Relaxed point defects in Hg3ZnTe4 (I-42m)

Each is one defect in a periodic cell, named by the atoms that it adds and removes. Nearby atoms may have rearranged, and its site needn't be the most stable one. Unless it was free, the lattice is the bulk crystal's, which may come from another functional.

Hg in place of one Te atom (Hg19Te23Zn6, charge -1, atomic moments summing to 0.6 μB), relaxed in r2SCAN+rVV10:
48
Lattice="3.2065 -9.6195 -6.4036 3.2065 9.6195 -6.4036 9.6195 -3.2065 6.4036" pbc="T T T"
Hg 6.577 -3.128 -9.774
Te 11.097 -1.336 -8.196
Te 7.975 -4.895 -8.034
Te 4.869 -1.639 -7.973
Te 5.02 4.796 -7.979
Hg 7.24 1.44 -7.6
Hg 9.684 -3.139 -6.609
Zn 6.486 -6.396 -6.462
Zn 12.724 -0.155 -6.504
Zn 6.299 6.385 -6.305
Hg 3.262 9.363 -6.314
Zn 6.092 -0.249 -6.117
Te 7.991 -7.972 -5.003
Te 4.971 -4.837 -4.964
Te 11.349 -4.795 -4.967
Te 14.335 -1.605 -5.004
Te 7.998 4.751 -5.002
Te 7.955 -1.588 -4.878
Te 11.353 1.429 -4.866
Te 4.719 1.471 -4.738
Te 5.163 8.126 -4.701
Hg 3.416 -6.605 -3.412
Hg 9.65 -6.337 -3.374
Hg 6.459 3.15 -3.261
Hg 6.482 -3.261 -3.157
Hg 12.89 -3.184 -3.191
Hg 9.612 -0.022 -3.211
Hg 12.865 3.107 -3.16
Hg 9.485 6.422 -3.192
Hg 3.066 -0.023 -3.016
Hg 6.597 -8.03 -2.534
Te 11.025 -8.128 -1.593
Te 11.125 4.701 -1.593
Te 8.247 -4.687 -1.516
Te 4.688 -1.793 -1.523
Te 11.175 -1.69 -1.526
Te 8.108 1.651 -1.514
Te 1.584 1.707 -1.425
Hg 6.486 -6.577 -0.15
Hg 12.739 -6.493 -0.099
Hg 6.464 -0.166 -0.098
Hg 12.856 0.034 -0.067
Zn 9.64 3.204 0.001
Zn 9.711 -3.2 0.068
Te 11.175 1.702 1.53
Te 11.174 -4.792 1.569
Te 8.124 -1.734 1.571
Hg 9.625 0.032 3.209

Hg in place of one Te atom (Hg19Te23Zn6, charge -3, atomic moments summing to 0.6 μB), relaxed in r2SCAN+rVV10:
48
Lattice="3.2065 -9.6195 -6.4036 3.2065 9.6195 -6.4036 9.6195 -3.2065 6.4036" pbc="T T T"
Hg 6.35 -0.151 -12.658
Hg 6.535 -3.101 -9.691
Te 8.057 -4.883 -8.078
Te 11.073 -1.316 -8.136
Te 4.829 -1.63 -7.898
Te 5.175 4.789 -7.941
Hg 6.782 1.413 -7.813
Hg 9.262 2.518 -6.782
Zn 6.544 -6.326 -6.486
Hg 9.692 -3.146 -6.541
Zn 12.692 -0.103 -6.477
Hg 3.367 3.224 -6.488
Zn 6.346 6.411 -6.229
Zn 6.147 -0.218 -6.038
Te 5.087 -4.594 -5.107
Te 8.052 -7.894 -5.017
Te 14.339 -1.442 -4.976
Te 8.131 4.847 -5.038
Te 11.396 -4.79 -4.912
Te 11.415 1.581 -4.907
Te 7.988 -1.572 -4.791
Te 5.074 8.147 -4.721
Te 4.742 1.478 -4.629
Hg 3.899 -6.63 -3.604
Hg 6.6 3.252 -3.368
Hg 9.583 -6.237 -3.312
Hg 9.809 0.02 -3.279
Hg 12.991 -3.112 -3.194
Hg 9.441 6.473 -3.156
Hg 12.948 3.023 -3.053
Hg 6.559 -3.268 -3.011
Hg 6.108 -8.554 -2.912
Hg 3.071 -0.03 -2.946
Te 11.01 -8.169 -1.668
Te 8.224 1.7 -1.596
Te 11.167 4.731 -1.596
Te 11.203 -1.699 -1.491
Te 8.125 -4.861 -1.352
Te 4.74 -1.73 -1.447
Te 1.596 1.756 -1.38
Hg 12.574 -6.454 -0.145
Hg 6.532 0.004 -0.094
Zn 9.648 -3.233 0.031
Zn 9.684 3.238 -0.007
Te 11.239 1.707 1.501
Te 11.142 -4.752 1.62
Te 8.121 -1.705 1.553
Hg 9.689 0.025 3.161

Zn in place of one Te atom (Hg18Te23Zn7, charge +2), relaxed in r2SCAN+rVV10:
48
Lattice="3.2065 -9.6195 -6.4036 3.2065 9.6195 -6.4036 9.6195 -3.2065 6.4036" pbc="T T T"
Hg 6.435 -3.233 -9.618
Zn 7.442 1.008 -8.485
Te 7.917 -4.931 -7.96
Te 4.853 -1.578 -7.961
Te 11.23 -1.499 -7.89
Te 4.96 4.838 -7.899
Zn 6.408 -6.421 -6.395
Hg 9.578 -3.295 -6.435
Zn 6.19 -0.201 -6.241
Te 7.942 -7.911 -4.859
Te 11.298 -4.882 -4.872
Te 14.311 -1.583 -4.916
Te 7.979 -1.495 -4.916
Te 4.898 1.582 -4.917
Te 4.847 7.921 -4.93
Te 4.934 -4.895 -4.845
Te 11.318 1.493 -4.832
Te 7.904 4.895 -4.832
Hg 6.502 -9.728 -3.347
Hg 3.107 -6.363 -3.346
Hg 9.656 -6.426 -3.194
Hg 12.775 -3.203 -3.179
Hg 6.378 -3.102 -3.212
Hg 3.197 0.05 -3.239
Hg 9.554 0.041 -3.157
Hg 6.439 3.142 -3.156
Hg 12.887 3.181 -3.151
Hg 9.595 6.464 -3.172
Te 8.168 -4.621 -1.614
Te 11.127 4.716 -1.564
Te 11.141 -8.12 -1.542
Te 11.132 -1.656 -1.543
Te 4.714 -1.625 -1.538
Te 1.696 1.714 -1.549
Te 8.1 1.697 -1.461
Zn 9.61 -9.591 -0.018
Zn 3.269 -3.191 -0.015
Zn 9.664 -3.174 0.02
Hg 6.426 -0.027 0.016
Hg 12.759 0.032 -0.029
Zn 9.638 3.241 0.034
Hg 12.763 -6.475 0.053
Hg 6.822 -6.007 0.346
Te 11.147 -4.728 1.548
Te 8.101 -1.697 1.545
Te 11.139 1.699 1.536
Hg 9.622 0.001 3.178
Hg 9.613 -3.189 6.279

Zn in place of one Te atom (Hg18Te23Zn7, charge -2), relaxed in r2SCAN+rVV10:
48
Lattice="3.2065 -9.6195 -6.4036 3.2065 9.6195 -6.4036 9.6195 -3.2065 6.4036" pbc="T T T"
Hg 6.493 -3.095 -9.665
Te 11.057 -1.231 -8.14
Te 7.985 -4.853 -8.008
Te 5.165 4.665 -7.952
Te 4.877 -1.545 -7.896
Zn 7.446 1.497 -7.608
Hg 9.63 2.584 -6.892
Hg 9.667 -3.071 -6.556
Zn 12.737 -0.082 -6.471
Zn 6.501 -6.338 -6.416
Hg 3.28 3.198 -6.442
Zn 6.43 6.305 -6.259
Hg 3.195 9.373 -6.34
Zn 6.24 0.027 -6.24
Te 8.067 -7.897 -4.971
Te 11.334 -4.802 -4.957
Te 14.291 -1.622 -5
Te 8.143 4.764 -4.993
Te 4.93 -4.837 -4.885
Te 7.899 -1.538 -4.862
Te 11.43 1.49 -4.828
Te 5.086 8.033 -4.776
Te 4.752 1.501 -4.676
Hg 3.461 -6.818 -3.409
Hg 5.845 -8.458 -3.291
Hg 9.645 -6.273 -3.256
Hg 9.647 0.008 -3.267
Hg 6.505 3.274 -3.308
Hg 12.832 -3.184 -3.152
Hg 9.358 6.494 -3.151
Hg 6.512 -3.252 -3.111
Hg 12.982 3.031 -3.081
Hg 3.097 0.007 -2.988
Te 11.083 -8.116 -1.577
Te 11.139 4.695 -1.646
Te 4.712 -1.761 -1.476
Te 11.129 -1.679 -1.484
Te 8.124 1.681 -1.543
Te 8.155 -4.768 -1.416
Te 1.603 1.73 -1.373
Hg 12.766 -6.449 -0.059
Hg 6.5 -0.106 -0.065
Zn 9.66 3.227 -0.023
Zn 9.653 -3.23 0.094
Te 11.203 1.72 1.513
Te 11.176 -4.771 1.62
Te 8.114 -1.72 1.618
Hg 9.68 0.033 3.201

Zn in place of one Te atom (Hg18Te23Zn7, charge -4), relaxed in r2SCAN+rVV10:
48
Lattice="3.2065 -9.6195 -6.4036 3.2065 9.6195 -6.4036 9.6195 -3.2065 6.4036" pbc="T T T"
Hg 6.462 -3.084 -9.66
Te 7.952 -4.884 -8.008
Te 11.212 -1.45 -8.006
Te 4.991 4.859 -7.999
Te 4.86 -1.518 -7.904
Zn 7.429 1.179 -7.834
Hg 9.195 2.773 -6.924
Hg 9.641 -3.166 -6.486
Hg 3.294 3.276 -6.477
Zn 6.448 -6.352 -6.406
Zn 12.743 -0.142 -6.355
Hg 15.882 -3.308 -6.296
Zn 6.301 6.371 -6.328
Zn 6.401 -0.084 -6.211
Te 7.997 -7.929 -4.968
Te 4.937 -4.731 -4.997
Te 11.318 1.598 -4.989
Te 8.036 4.892 -4.995
Te 11.343 -4.851 -4.876
Te 14.423 -1.399 -4.853
Te 4.964 8.028 -4.863
Te 4.818 1.489 -4.787
Te 7.941 -1.628 -4.749
Hg 9.569 -6.327 -3.254
Hg 12.933 -3.106 -3.251
Hg 9.764 0.027 -3.332
Hg 6.48 3.299 -3.342
Hg 12.832 3.077 -3.172
Hg 9.469 6.44 -3.177
Hg 3.847 -6.609 -3.077
Hg 3.14 0.038 -3.083
Hg 6.12 -9.023 -2.976
Hg 6.491 -3.353 -3.043
Te 11.007 -8.182 -1.582
Te 8.166 1.697 -1.626
Te 11.106 4.705 -1.576
Te 4.702 -1.736 -1.502
Te 11.179 -1.664 -1.517
Te 1.599 1.706 -1.419
Te 8.153 -4.833 -1.349
Hg 12.701 -6.424 -0.195
Hg 6.448 0.024 -0.12
Zn 9.677 -3.2 0.029
Zn 9.619 3.199 -0.002
Te 8.086 -1.699 1.519
Te 11.157 1.691 1.545
Te 11.158 -4.744 1.58
Hg 9.607 -0.009 3.202

Zn in place of one Te atom (Hg18Te23Zn7, charge +1, atomic moments summing to 0.6 μB), loosely relaxed in r2SCAN+rVV10:
48
Lattice="3.2065 -9.6195 -6.4036 3.2065 9.6195 -6.4036 9.6195 -3.2065 6.4036" pbc="T T T"
Hg 6.473 -3.147 -9.703
Te 11.187 -1.395 -8.064
Te 7.919 -4.857 -7.965
Zn 7.45 1.272 -8.041
Te 4.887 -1.601 -7.9
Te 4.934 4.785 -7.929
Hg 9.662 -3.179 -6.512
Zn 12.84 -0.091 -6.458
Zn 6.509 -6.449 -6.432
Hg 3.192 -3.312 -6.358
Hg 3.297 9.467 -6.432
Zn 6.221 0.018 -6.295
Te 7.92 -1.478 -4.979
Te 7.998 -7.983 -4.927
Te 11.302 -4.842 -4.92
Te 14.354 -1.661 -4.903
Te 11.319 1.413 -4.873
Te 7.9 4.804 -4.888
Te 4.977 -4.953 -4.848
Te 4.782 1.555 -4.802
Te 5.043 7.972 -4.838
Hg 3.141 -6.411 -3.353
Hg 9.67 -6.449 -3.292
Hg 6.399 -3.107 -3.249
Hg 9.513 -0.027 -3.196
Hg 12.861 3.14 -3.188
Hg 9.532 6.452 -3.192
Hg 6.182 -9.08 -3.062
Hg 12.821 -3.278 -3.129
Hg 3.104 0.018 -3.14
Hg 6.382 3.142 -3.126
Te 8.17 -4.669 -1.647
Te 4.714 -1.678 -1.555
Te 11.142 -1.665 -1.56
Te 11.136 4.718 -1.601
Te 11.121 -8.115 -1.544
Te 1.639 1.716 -1.492
Te 8.098 1.673 -1.499
Zn 3.238 -3.24 -0.041
Zn 9.687 -3.202 -0.004
Hg 6.466 -0.092 -0.013
Hg 12.745 0.016 0.023
Zn 9.63 3.24 -0.019
Hg 6.795 -6.129 0.271
Te 11.155 -4.775 1.535
Te 8.117 -1.742 1.541
Te 11.12 1.726 1.536
Hg 9.614 0.002 3.178

Zn in place of one Te atom (Hg18Te23Zn7, charge -1, atomic moments summing to 0.6 μB), relaxed in r2SCAN+rVV10:
48
Lattice="3.2065 -9.6195 -6.4036 3.2065 9.6195 -6.4036 9.6195 -3.2065 6.4036" pbc="T T T"
Hg 6.463 -3.136 -9.633
Te 11.059 -1.198 -8.129
Te 7.985 -4.835 -7.957
Te 5.15 4.645 -7.987
Te 4.931 -1.482 -7.913
Zn 7.649 1.482 -7.618
Hg 9.746 -3.08 -6.551
Zn 12.767 -0.053 -6.49
Hg 9.457 2.795 -6.469
Zn 6.506 -6.363 -6.412
Hg 3.255 3.185 -6.448
Zn 6.479 6.309 -6.373
Zn 6.358 -0.034 -6.207
Te 14.314 -1.573 -4.971
Te 7.979 -7.953 -4.914
Te 4.942 -4.839 -4.91
Te 11.314 -4.844 -4.924
Te 8.084 4.899 -4.861
Te 4.995 7.93 -4.89
Te 7.967 -1.584 -4.83
Te 4.856 1.532 -4.752
Te 11.418 1.467 -4.81
Hg 5.603 -8.733 -3.513
Hg 3.486 -6.742 -3.375
Hg 9.581 -6.317 -3.251
Hg 12.828 -3.189 -3.19
Hg 9.653 -0.011 -3.205
Hg 6.487 3.297 -3.234
Hg 6.502 -3.283 -3.113
Hg 3.144 0.026 -3.09
Hg 12.974 3.071 -3.115
Hg 9.478 6.584 -3.077
Te 11.114 -8.093 -1.585
Te 11.133 4.692 -1.635
Te 4.728 -1.729 -1.531
Te 11.128 -1.726 -1.479
Te 8.113 1.682 -1.529
Te 8.069 -4.849 -1.4
Te 1.646 1.725 -1.449
Hg 12.811 -6.425 -0.076
Hg 6.462 -0.075 -0.049
Zn 9.647 3.22 -0.01
Hg 12.801 6.261 -0.002
Zn 9.609 -3.281 0.058
Te 11.205 1.707 1.501
Te 11.182 -4.769 1.583
Te 8.116 -1.711 1.576
Hg 9.658 0.033 3.178

Zn in place of one Te atom (Hg18Te23Zn7, charge -3, atomic moments summing to 0.6 μB), relaxed in r2SCAN+rVV10:
48
Lattice="3.2065 -9.6195 -6.4036 3.2065 9.6195 -6.4036 9.6195 -3.2065 6.4036" pbc="T T T"
Hg 6.481 -3.094 -9.666
Hg 6.717 2.801 -9.651
Te 11.061 -1.297 -8.127
Te 7.97 -4.864 -8.003
Te 4.875 -1.529 -7.903
Te 5.071 4.811 -7.945
Zn 7.455 1.449 -7.623
Hg 9.526 2.668 -6.842
Hg 9.657 -3.104 -6.521
Zn 12.727 -0.12 -6.489
Hg 3.294 3.247 -6.452
Zn 6.489 -6.351 -6.404
Zn 6.381 6.354 -6.266
Hg 3.175 9.406 -6.327
Zn 6.313 -0.015 -6.233
Te 8.06 -7.925 -4.99
Te 14.32 -1.557 -5.007
Te 8.099 4.814 -4.993
Te 4.921 -4.857 -4.889
Te 11.344 -4.813 -4.938
Te 11.435 1.51 -4.877
Te 7.905 -1.588 -4.812
Te 5.053 8.047 -4.778
Te 4.771 1.49 -4.722
Hg 9.616 -6.301 -3.288
Hg 9.704 -0.001 -3.312
Hg 6.484 3.284 -3.324
Hg 12.885 -3.143 -3.2
Hg 9.38 6.492 -3.163
Hg 5.969 -8.648 -3.109
Hg 6.496 -3.313 -3.088
Hg 12.914 3.102 -3.104
Hg 3.123 0.005 -3.008
Te 11.061 -8.122 -1.581
Te 8.158 1.688 -1.604
Te 11.108 4.723 -1.616
Te 4.727 -1.752 -1.474
Te 11.163 -1.667 -1.5
Te 8.177 -4.797 -1.405
Te 1.606 1.72 -1.392
Hg 12.798 -6.471 -0.084
Hg 6.516 -0.051 -0.096
Zn 9.64 3.211 -0.025
Zn 9.681 -3.223 0.058
Te 11.175 1.713 1.528
Te 11.189 -4.763 1.592
Te 8.113 -1.725 1.575
Hg 9.637 0.015 3.211

Hg in place of one Te atom (Hg49Te63Zn16, charge +2), relaxed in r2SCAN+rVV10:
128
Lattice="0 -12.8261 -12.8072 -12.8261 0 -12.8072 12.8261 0 -12.8072" pbc="T T T"
Hg 1.483 -11.324 -33.442
Hg -3.295 -9.67 -31.951
Te 4.917 -11.358 -30.485
Te -1.517 -11.287 -30.472
Te 1.481 -7.924 -30.483
Hg 3.193 -12.801 -28.75
Hg 0.02 -9.634 -28.75
Te 8.086 -11.163 -27.156
Te -4.738 -11.136 -27.158
Te -1.67 -8.076 -27.154
Te 4.734 -8.092 -27.151
Te 1.668 -4.738 -27.151
Te 1.662 -11.164 -27.107
Zn -3.188 -9.623 -25.667
Zn 3.21 -9.617 -25.651
Hg -6.399 -12.817 -25.58
Hg 6.404 -12.819 -25.552
Hg -6.407 -6.415 -25.567
Hg 0.01 -6.423 -25.551
Hg 6.419 -6.409 -25.575
Te 11.117 -11.189 -24.114
Te -8.063 -11.05 -24.088
Te -1.694 -11.113 -24.085
Te 4.703 -11.131 -24.09
Te -4.678 -8.098 -24.111
Te 1.698 -8.127 -24.088
Te 8.119 -8.118 -24.096
Te -1.694 -4.711 -24.099
Te 4.712 -4.711 -24.097
Te 1.641 -1.706 -24.121
Hg 3.202 -12.814 -22.395
Hg 9.537 -12.814 -22.389
Hg -6.273 -9.616 -22.377
Hg 0.006 -9.622 -22.396
Hg 6.378 -9.587 -22.438
Hg -3.183 -6.41 -22.403
Hg 3.235 -6.445 -22.44
Hg 0.019 -3.282 -22.394
Te 7.892 -11.285 -20.758
Te -7.9 -7.905 -20.819
Te -4.871 -4.872 -20.76
Te 1.54 -4.933 -20.76
Te -1.536 -1.542 -20.802
Te -4.827 -11.307 -20.727
Te 1.532 -11.292 -20.744
Te -1.531 -7.954 -20.747
Te 4.873 -7.953 -20.736
Te 11.264 -7.961 -20.688
Te 7.947 -4.88 -20.73
Te 4.87 -1.569 -20.686
Zn -6.391 -12.818 -19.275
Zn 0.008 -12.822 -19.262
Zn -6.393 -6.399 -19.253
Zn -0.01 -6.429 -19.253
Zn 6.409 -6.421 -19.256
Hg 3.195 -9.635 -19.155
Hg -3.206 -3.215 -19.162
Hg 9.636 -3.201 -19.152
Hg -3.174 -9.609 -19.125
Hg 3.157 -3.301 -19.141
Hg -9.603 -3.179 -19.127
Zn -0.229 -0.226 -19.026
Hg -9.328 -9.343 -18.914
Te -1.491 -11.329 -17.688
Te 4.912 -11.319 -17.698
Te -4.899 -7.917 -17.695
Te 1.512 -7.917 -17.7
Te 7.917 -7.909 -17.675
Te -7.912 -4.907 -17.694
Te -1.498 -4.905 -17.699
Te 4.923 -4.914 -17.673
Te 11.33 -4.921 -17.694
Te -4.901 -1.508 -17.703
Te 1.544 -1.512 -17.67
Te 7.918 -1.505 -17.696
Hg -3.209 -12.816 -16.024
Hg -6.392 -9.6 -15.996
Hg -0.018 -9.591 -16.038
Hg 6.399 -9.62 -16.016
Hg -9.604 -6.389 -15.993
Hg -3.202 -6.403 -16.008
Hg 3.203 -6.421 -16.013
Hg 9.623 -6.397 -16.001
Hg -6.409 -3.201 -16.01
Hg -0.014 -3.228 -15.992
Hg 6.43 -3.199 -16.003
Hg -9.596 -0.017 -16.038
Hg -3.238 -0.02 -15.987
Te 1.688 -11.141 -14.406
Te 11.15 -1.676 -14.368
Te -1.668 -8.087 -14.342
Te 4.74 -8.086 -14.341
Te -4.734 -4.734 -14.349
Te 1.688 -4.738 -14.348
Te 8.094 -4.733 -14.338
Te -8.085 -1.667 -14.343
Te -1.666 -1.668 -14.345
Te 4.75 -1.671 -14.349
Hg 0.021 -12.799 -12.88
Zn -3.205 -9.631 -12.857
Zn 3.2 -9.648 -12.891
Zn -9.624 -3.204 -12.855
Zn -3.201 -3.209 -12.851
Zn 3.208 -3.194 -12.858
Zn 9.632 -3.2 -12.854
Hg 0.019 -6.415 -12.77
Hg -0.021 -0.026 -12.703
Te 1.788 -8.083 -11.284
Te -1.683 -4.719 -11.285
Te 4.734 -4.69 -11.302
Te -4.708 -1.692 -11.283
Te 1.719 -1.699 -11.274
Te 8.118 -1.701 -11.294
Hg -0.257 -9.307 -9.895
Hg -9.299 -0.262 -9.895
Hg -3.221 -6.395 -9.608
Hg 3.207 -6.278 -9.572
Hg -6.396 -3.221 -9.61
Hg -0.012 -3.175 -9.618
Hg 6.413 -3.183 -9.596
Hg -3.176 -0.008 -9.618
Te 1.52 -4.83 -7.92
Te -1.525 -1.526 -7.934
Te 4.875 -1.531 -7.939
Zn 0.022 -6.405 -6.464
Zn 6.401 -0.012 -6.444
Te 1.501 -1.498 -4.882
Hg 0.008 -3.21 -3.215

Te in place of one Hg atom (Hg47Te65Zn16, charge +2), relaxed in r2SCAN+rVV10:
128
Lattice="0 -12.8261 -12.8072 -12.8261 0 -12.8072 12.8261 0 -12.8072" pbc="T T T"
Te 1.54 -11.291 -33.512
Hg -3.197 -9.634 -31.937
Hg 3.233 -9.597 -31.921
Te -1.5 -11.323 -30.482
Te 4.919 -11.333 -30.494
Te 1.497 -7.916 -30.491
Hg 3.197 -12.807 -28.816
Hg -6.397 -9.62 -28.818
Hg 0.009 -9.62 -28.805
Hg -3.204 -6.431 -28.817
Te -4.724 -11.147 -27.164
Te -1.68 -8.096 -27.154
Te 4.732 -8.094 -27.151
Te 1.671 -11.154 -27.147
Te 8.065 -11.163 -27.141
Te 1.669 -4.757 -27.14
Zn 3.203 -9.628 -25.654
Zn -9.543 -9.554 -25.588
Zn -3.204 -9.625 -25.649
Hg 0.01 -6.469 -25.571
Hg -6.409 -6.414 -25.577
Hg 6.415 -6.418 -25.609
Zn -3.275 -3.278 -25.587
Te -8.057 -11.119 -24.104
Te -1.697 -11.131 -24.097
Te 4.7 -11.128 -24.084
Te -4.714 -8.115 -24.1
Te 1.704 -8.132 -24.082
Te 8.135 -8.136 -24.105
Te -1.711 -4.769 -24.105
Te 4.7 -4.702 -24.103
Te 11.137 -11.131 -24.015
Te 1.7 -1.709 -24.001
Hg -3.197 -12.811 -22.408
Hg -6.384 -9.593 -22.384
Hg -0.018 -9.628 -22.41
Hg 6.393 -9.606 -22.431
Hg -9.595 -6.379 -22.385
Hg -3.234 -6.445 -22.386
Hg 3.217 -6.432 -22.429
Hg -6.446 -3.231 -22.384
Hg -9.512 -12.691 -22.331
Hg -12.68 -9.506 -22.322
Hg -0.149 -3.32 -22.318
Hg -3.317 -0.139 -22.33
Te 1.53 -11.296 -20.755
Te 7.948 -11.265 -20.761
Te 4.883 -7.945 -20.751
Te 11.266 -7.95 -20.758
Te 1.562 -4.88 -20.759
Te 7.942 -4.885 -20.754
Te 4.879 -1.564 -20.76
Te -4.878 -11.299 -20.743
Te -7.946 -7.945 -20.741
Te -1.527 -7.948 -20.743
Te -4.882 -4.883 -20.742
Te -1.542 -1.537 -20.701
Zn 6.425 -12.823 -19.265
Zn 0.011 -6.409 -19.266
Zn 6.415 -6.417 -19.258
Hg -3.213 -9.614 -19.172
Hg 3.202 -9.63 -19.187
Zn -6.412 -6.415 -19.247
Hg -9.613 -3.215 -19.17
Hg 9.626 -3.206 -19.187
Zn 0 -0.002 -19.223
Hg -3.233 -3.237 -19.112
Hg 3.201 -3.201 -19.129
Te -1.5 -11.326 -17.699
Te 4.924 -11.302 -17.708
Te -4.903 -7.923 -17.688
Te 1.532 -7.907 -17.709
Te 7.922 -7.921 -17.697
Te -7.919 -4.906 -17.688
Te -1.49 -4.916 -17.687
Te 4.91 -4.912 -17.696
Te 11.302 -4.924 -17.707
Te -4.914 -1.501 -17.683
Te 1.505 -1.507 -17.678
Te 7.904 -1.535 -17.709
Hg -3.289 -12.757 -16.082
Hg -0.073 -9.537 -16.08
Hg -12.764 -3.28 -16.07
Hg -9.546 -0.062 -16.069
Hg -6.419 -9.607 -16.019
Hg -9.61 -6.417 -16.019
Hg -3.218 -6.403 -16.022
Hg 3.202 -6.392 -16.007
Hg -6.413 -3.216 -16.013
Hg -0.013 -3.201 -16.001
Hg 6.39 -3.206 -16.008
Hg -3.201 -0.015 -16.006
Te 1.825 -10.991 -14.455
Te 10.994 -1.824 -14.454
Te 4.75 -8.076 -14.367
Te 1.677 -4.729 -14.35
Te 8.079 -4.748 -14.368
Te 4.72 -1.679 -14.358
Te -1.669 -8.066 -14.335
Te -4.733 -4.734 -14.342
Te -8.068 -1.663 -14.329
Te -1.672 -1.673 -14.339
Zn -3.202 -9.627 -12.898
Zn -9.62 -3.206 -12.89
Hg -0.005 -6.361 -12.762
Zn -3.199 -3.204 -12.847
Zn 3.206 -3.208 -12.842
Hg -6.348 -0.003 -12.766
Hg 0.002 -0.003 -12.755
Hg 6.353 -0.004 -12.769
Te 1.718 -8.063 -11.299
Te -1.701 -4.701 -11.274
Te 4.718 -4.718 -11.293
Te -4.693 -1.704 -11.275
Te 1.701 -1.702 -11.289
Te 8.061 -1.715 -11.299
Hg -3.22 -6.397 -9.623
Hg -6.395 -3.218 -9.625
Hg 0.013 -3.196 -9.602
Hg 3.197 -0.014 -9.602
Te 1.526 -4.878 -7.935
Te -1.531 -1.532 -7.944
Te 4.878 -1.528 -7.934
Zn -0.004 -6.425 -6.457
Zn -6.419 -0.011 -6.46
Zn 0.004 -0.003 -6.462
Te 1.505 -1.504 -4.886
Te 0.007 -0.004 -0.057

One Hg vacancy (Hg47Te64Zn16, charge -2), relaxed in r2SCAN+rVV10:
127
Lattice="0 -12.8261 -12.8072 -12.8261 0 -12.8072 12.8261 0 -12.8072" pbc="T T T"
Te 1.524 -11.312 -33.619
Hg 3.17 -9.665 -32.021
Hg -3.198 -9.628 -31.995
Te -1.494 -11.329 -30.504
Te 4.901 -11.309 -30.493
Te 1.525 -7.935 -30.495
Hg -3.209 -12.812 -28.813
Hg -6.415 -9.625 -28.815
Hg -0.012 -9.615 -28.812
Hg 6.429 -9.638 -28.782
Hg -3.194 -6.41 -28.819
Hg 3.189 -6.4 -28.785
Te 8.131 -11.155 -27.153
Te 1.676 -4.704 -27.153
Te -4.748 -11.162 -27.134
Te 1.677 -11.15 -27.143
Te -1.663 -8.076 -27.134
Te 4.739 -8.09 -27.138
Zn -3.206 -9.618 -25.652
Zn 9.703 -9.698 -25.563
Zn 3.209 -9.621 -25.63
Hg -6.41 -6.413 -25.57
Hg 0.005 -6.341 -25.551
Zn 3.143 -3.144 -25.558
Hg 6.422 -6.422 -25.538
Te 11.347 -11.334 -24.36
Te 1.505 -1.503 -24.358
Te -8.15 -11.124 -24.066
Te -1.699 -11.127 -24.078
Te 4.732 -11.14 -24.091
Te -4.71 -8.114 -24.081
Te 1.692 -8.1 -24.091
Te 8.143 -8.136 -24.091
Te -1.703 -4.68 -24.068
Te 4.705 -4.705 -24.089
Hg 9.754 -12.661 -22.538
Hg 12.673 -9.742 -22.534
Hg 0.158 -3.08 -22.537
Hg 3.084 -0.165 -22.532
Hg 3.219 -12.813 -22.393
Hg -6.432 -9.637 -22.415
Hg 0.01 -9.607 -22.396
Hg 6.431 -9.62 -22.399
Hg -3.187 -6.396 -22.412
Hg 3.202 -6.398 -22.395
Hg 9.626 -6.427 -22.393
Hg 6.4 -3.202 -22.397
Te 7.977 -11.326 -20.774
Te 11.33 -7.975 -20.77
Te 1.503 -4.852 -20.771
Te -1.514 -1.519 -20.813
Te 4.859 -1.505 -20.765
Te -4.871 -11.279 -20.728
Te 1.528 -11.298 -20.73
Te -1.544 -7.955 -20.725
Te -7.944 -7.944 -20.736
Te 4.882 -7.949 -20.742
Te -4.881 -4.88 -20.738
Te 7.95 -4.878 -20.74
Zn 0.009 -0.007 -19.291
Zn -6.417 -12.82 -19.247
Zn -6.41 -6.414 -19.236
Zn -0.005 -6.403 -19.25
Zn 6.418 -6.417 -19.244
Hg -3.162 -3.165 -19.218
Hg 3.207 -3.208 -19.185
Hg -3.164 -9.663 -19.079
Hg 3.211 -9.621 -19.134
Hg -9.653 -3.171 -19.077
Hg 9.624 -3.211 -19.129
Te 4.905 -11.341 -17.676
Te -4.902 -7.923 -17.672
Te 1.492 -7.926 -17.677
Te 7.934 -7.932 -17.692
Te -7.915 -4.906 -17.67
Te -1.518 -4.895 -17.688
Te 4.905 -4.902 -17.692
Te 11.35 -4.9 -17.673
Te -4.891 -1.522 -17.687
Te 1.508 -1.506 -17.692
Te 7.936 -1.486 -17.672
Te -1.48 -11.34 -17.604
Hg -3.189 -6.425 -15.978
Hg 3.2 -6.411 -16.007
Hg -6.426 -3.182 -15.974
Hg 0.009 -3.211 -16.004
Hg 6.414 -3.193 -16.011
Hg 3.212 -0.009 -16.003
Hg 3.12 -12.665 -15.891
Hg 0.158 -9.698 -15.89
Hg 12.679 -3.116 -15.888
Hg 9.715 -0.153 -15.883
Te 8.091 -4.737 -14.352
Te -1.669 -8.122 -14.347
Te 4.734 -8.092 -14.346
Te -4.736 -4.737 -14.33
Te 1.668 -4.746 -14.326
Te -8.128 -1.671 -14.346
Te -1.675 -1.675 -14.336
Te 4.752 -1.662 -14.325
Te 1.531 -11.291 -14.105
Te 11.298 -1.537 -14.099
Zn 3.167 -9.661 -12.911
Zn 9.661 -3.173 -12.915
Zn -3.204 -3.207 -12.822
Zn 3.214 -3.208 -12.844
Hg 0.004 -6.486 -12.745
Hg -6.487 -0.001 -12.746
Hg 0.004 -0.003 -12.744
Hg 6.493 0.001 -12.743
Te 1.711 -8.148 -11.26
Te -1.685 -4.729 -11.284
Te 4.719 -4.712 -11.273
Te -4.726 -1.688 -11.285
Te 1.707 -1.702 -11.27
Te 8.16 -1.705 -11.262
Hg 3.19 -6.425 -9.606
Hg -0.009 -3.215 -9.589
Hg 6.435 -3.178 -9.609
Hg -3.217 -0.009 -9.587
Te 1.548 -4.87 -7.92
Te -1.527 -1.528 -7.923
Te 4.874 -1.546 -7.919
Zn 0.014 -6.425 -6.443
Zn 0.002 -0.002 -6.392
Zn 6.428 -0.009 -6.444
Te 1.491 -1.486 -4.8
